Relaxed structures from a DFT study of the Σ39 (111) twist grain boundary in fcc Cu

They can include metastable forms and reference structures, such as a clean host or a free molecule. Learned potentials proposed many of the starting structures, and made any amorphous part.

One form of the boundary (Cu169), relaxed in r2SCAN:
169
Lattice="7.8948 4.5581 0.0042 -7.8948 4.5581 0.0051 -3.4654 -0.0871 27.1079" pbc="T T T"
Cu 0 0 0
Cu -0.609 2.483 0.001
Cu 0.405 1.403 2.059
Cu -2.025 2.104 2.061
Cu -4.452 2.805 2.065
Cu 2.228 3.157 2.061
Cu -0.203 3.855 2.069
Cu 6.479 4.209 2.067
Cu -2.631 4.559 2.06
Cu 4.048 4.908 2.064
Cu -5.063 5.261 2.067
Cu 1.62 5.611 2.063
Cu -0.81 6.311 2.061
Cu -3.238 7.012 2.062
Cu 1.013 8.063 2.062
Cu -1.007 1.071 4.132
Cu -3.437 1.743 4.131
Cu 0.825 2.793 4.131
Cu -1.631 3.505 4.134
Cu 5.06 3.854 4.129
Cu -4.048 4.212 4.129
Cu 2.623 4.562 4.135
Cu -6.494 4.902 4.132
Cu 0.202 5.261 4.128
Cu -2.224 5.959 4.129
Cu -4.652 6.668 4.136
Cu 2.032 7.017 4.134
Cu -0.402 7.709 4.134
Cu -0.187 3.815 6.142
Cu 6.492 4.255 6.144
Cu -2.05 2.107 6.239
Cu -4.395 2.809 6.189
Cu 2.253 3.185 6.229
Cu -2.638 4.587 6.22
Cu 4.017 4.865 6.205
Cu -5.116 5.263 6.16
Cu 1.594 5.651 6.207
Cu -0.824 6.302 6.218
Cu -3.206 6.992 6.212
Cu 1.023 8.028 6.225
Cu 0.413 1.401 6.253
Cu -2.145 5.932 8.337
Cu 0.32 6.637 8.347
Cu -0.911 1.717 8.369
Cu 1.483 2.402 8.375
Cu -5.233 2.774 8.397
Cu 3.904 3.159 8.362
Cu -2.759 3.443 8.355
Cu -0.332 4.219 8.444
Cu -6.995 4.562 8.372
Cu 2.139 4.838 8.377
Cu -4.512 5.225 8.427
Cu 4.574 5.619 8.387
Cu -1.546 8.337 8.438
Cu 3.125 5.929 10.449
Cu -2.334 2.077 10.456
Cu 0.087 2.774 10.457
Cu -6.602 3.132 10.454
Cu 2.513 3.47 10.454
Cu -4.163 3.817 10.457
Cu 4.939 4.182 10.457
Cu -1.752 4.53 10.452
Cu -8.414 4.88 10.454
Cu 0.706 5.237 10.457
Cu -5.981 5.579 10.456
Cu -3.547 6.295 10.451
Cu -1.12 6.964 10.454
Cu -3.353 1.023 12.522
Cu -0.924 1.722 12.526
Cu 1.505 2.425 12.525
Cu -5.177 2.774 12.521
Cu -2.746 3.476 12.526
Cu -0.318 4.179 12.518
Cu -6.997 4.529 12.524
Cu 2.114 4.878 12.525
Cu -4.565 5.23 12.521
Cu -2.14 5.93 12.526
Cu 0.292 6.633 12.526
Cu -3.961 7.684 12.523
Cu -1.531 8.384 12.52
Cu -1.936 0.673 14.588
Cu 0.495 1.372 14.585
Cu -3.759 2.424 14.582
Cu -1.327 3.127 14.582
Cu 1.098 3.827 14.587
Cu -5.58 4.179 14.583
Cu 3.53 4.528 14.584
Cu -3.149 4.877 14.59
Cu -0.721 5.581 14.582
Cu 1.71 6.283 14.587
Cu -4.972 6.632 14.583
Cu -2.543 7.334 14.582
Cu -0.114 8.034 14.585
Cu -2.347 2.092 16.654
Cu 0.08 2.762 16.657
Cu -6.592 3.128 16.658
Cu 2.515 3.478 16.652
Cu -4.173 3.82 16.651
Cu 4.948 4.177 16.654
Cu -1.715 4.527 16.656
Cu -8.406 4.875 16.65
Cu 0.697 5.239 16.651
Cu -5.98 5.587 16.654
Cu 3.135 5.925 16.654
Cu -3.554 6.283 16.651
Cu -1.133 6.98 16.652
Cu -1.921 0.72 18.669
Cu -8.041 3.438 18.721
Cu 1.045 3.831 18.681
Cu -5.606 4.219 18.73
Cu 3.529 4.495 18.736
Cu -3.135 4.838 18.663
Cu -7.371 5.898 18.746
Cu 1.766 6.283 18.711
Cu -4.95 6.655 18.733
Cu -2.555 7.34 18.739
Cu -3.787 2.42 18.761
Cu -1.322 3.125 18.771
Cu -0.708 5.614 18.753
Cu -4.49 1.029 20.882
Cu -0.261 2.065 20.896
Cu -2.643 2.755 20.89
Cu -5.061 3.406 20.901
Cu 1.649 3.794 20.948
Cu -7.484 4.192 20.902
Cu -0.829 4.47 20.888
Cu -5.72 5.871 20.879
Cu 0.928 6.248 20.919
Cu -1.417 6.949 20.869
Cu -3.88 7.656 20.855
Cu -9.959 4.802 20.964
Cu -3.279 5.241 20.966
Cu -3.065 1.348 22.973
Cu -5.499 2.04 22.973
Cu 1.185 2.388 22.972
Cu -1.243 3.097 22.978
Cu -3.669 3.795 22.979
Cu 3.027 4.155 22.976
Cu -6.09 4.495 22.973
Cu 0.581 4.845 22.979
Cu -8.527 5.202 22.979
Cu -1.836 5.551 22.974
Cu -4.292 6.263 22.977
Cu -0.03 7.314 22.977
Cu -2.46 7.985 22.976
Cu -4.48 0.994 25.046
Cu -0.228 2.045 25.045
Cu -2.657 2.746 25.047
Cu -5.087 3.446 25.045
Cu 1.596 3.796 25.04
Cu -7.515 4.149 25.044
Cu -0.836 4.498 25.048
Cu -9.946 4.848 25.04
Cu -3.264 5.202 25.039
Cu -5.695 5.9 25.047
Cu 0.985 6.252 25.043
Cu -1.441 6.953 25.047
Cu -3.872 7.654 25.048
Cu -1.643 1.665 27.107
Cu -6.504 3.096 27.107
Cu 0.18 3.419 27.107
Cu -8.931 3.771 27.109
Cu -2.253 4.149 27.109
Cu -4.679 4.821 27.107
Cu 1.998 5.199 27.107
Cu -7.112 5.551 27.109
Cu -0.428 5.874 27.109
Cu -2.858 6.574 27.107
Cu -5.289 7.304 27.109
